Relaxed surfaces of RuSi (Pm-3m)

Miller indices refer to the conventional cell with roughly a = 2.9 Å. A slab's termination, or an adsorbate's site, needn't be the most stable one. Unless it was free, the lattice is the bulk crystal's, which may come from another functional.

A (110) slab with H added as an adsorbate (HRu20Si20), relaxed in r2SCAN with the first 24 atoms held:
41
Lattice="5.8268 4.1201 0 -5.8268 4.1201 0 0 0 22.6603" pbc="T T F"
Si -1.457 2.06 5.936
Si 1.457 2.06 5.936
Si -1.457 6.18 5.936
Si 1.457 6.18 5.936
Ru 0 0 6.048
Ru -2.913 4.12 6.048
Ru 0 4.12 6.048
Ru 2.913 4.12 6.048
Si -4.37 4.12 7.988
Si -1.457 4.12 7.988
Si 1.457 4.12 7.988
Si 4.37 4.12 7.988
Ru -2.913 2.06 8.066
Ru 0 2.06 8.066
Ru 2.913 2.06 8.066
Ru 0 6.18 8.066
Ru 0 0 10.08
Si -1.457 2.06 10.08
Si 1.457 2.06 10.08
Ru -2.913 4.12 10.08
Ru 0 4.12 10.08
Ru 2.913 4.12 10.08
Si -1.457 6.18 10.08
Si 1.457 6.18 10.08
Ru -2.913 2.093 12.091
Ru 0 2.061 12.098
Ru -2.913 6.147 12.091
Ru 0 6.181 12.098
Si -4.401 4.12 12.182
Si -1.426 4.12 12.182
Si 1.466 4.12 12.176
Si 4.361 4.12 12.176
Ru 0.022 4.122 14.118
Ru 2.913 4.119 14.095
Ru 5.805 4.122 14.118
Si -1.484 2.064 14.239
Si 1.485 2.056 14.238
Ru -2.913 4.121 14.166
Si -1.485 6.176 14.238
Si 1.484 6.185 14.239
H -2.913 4.129 15.791

A (110) slab with H added as an adsorbate (HRu20Si20), relaxed in r2SCAN with the first 24 atoms held:
41
Lattice="5.8268 4.1201 0 -5.8268 4.1201 0 0 0 22.6603" pbc="T T F"
Si -1.457 2.06 5.936
Si 1.457 2.06 5.936
Si -1.457 6.18 5.936
Si 1.457 6.18 5.936
Ru 0 0 6.048
Ru -2.913 4.12 6.048
Ru 0 4.12 6.048
Ru 2.913 4.12 6.048
Si -4.37 4.12 7.988
Si -1.457 4.12 7.988
Si 1.457 4.12 7.988
Si 4.37 4.12 7.988
Ru -2.913 2.06 8.066
Ru 0 2.06 8.066
Ru 2.913 2.06 8.066
Ru 0 6.18 8.066
Ru 0 0 10.08
Si -1.457 2.06 10.08
Si 1.457 2.06 10.08
Ru -2.913 4.12 10.08
Ru 0 4.12 10.08
Ru 2.913 4.12 10.08
Si -1.457 6.18 10.08
Si 1.457 6.18 10.08
Ru -2.914 2.068 12.105
Ru -0.005 2.053 12.093
Ru -2.908 6.173 12.093
Ru 0 6.189 12.105
Si -4.37 4.129 12.173
Si -1.452 4.119 12.163
Si 1.457 4.109 12.163
Si 4.366 4.119 12.163
Ru -5.8 4.133 14.136
Ru -2.94 4.133 14.136
Ru -0.018 4.114 14.104
Ru 2.931 4.114 14.104
Si 1.457 2.085 14.193
Si 1.457 6.099 14.168
Si -1.463 2.053 14.264
Si -1.45 6.173 14.264
H -4.37 3.485 15.209
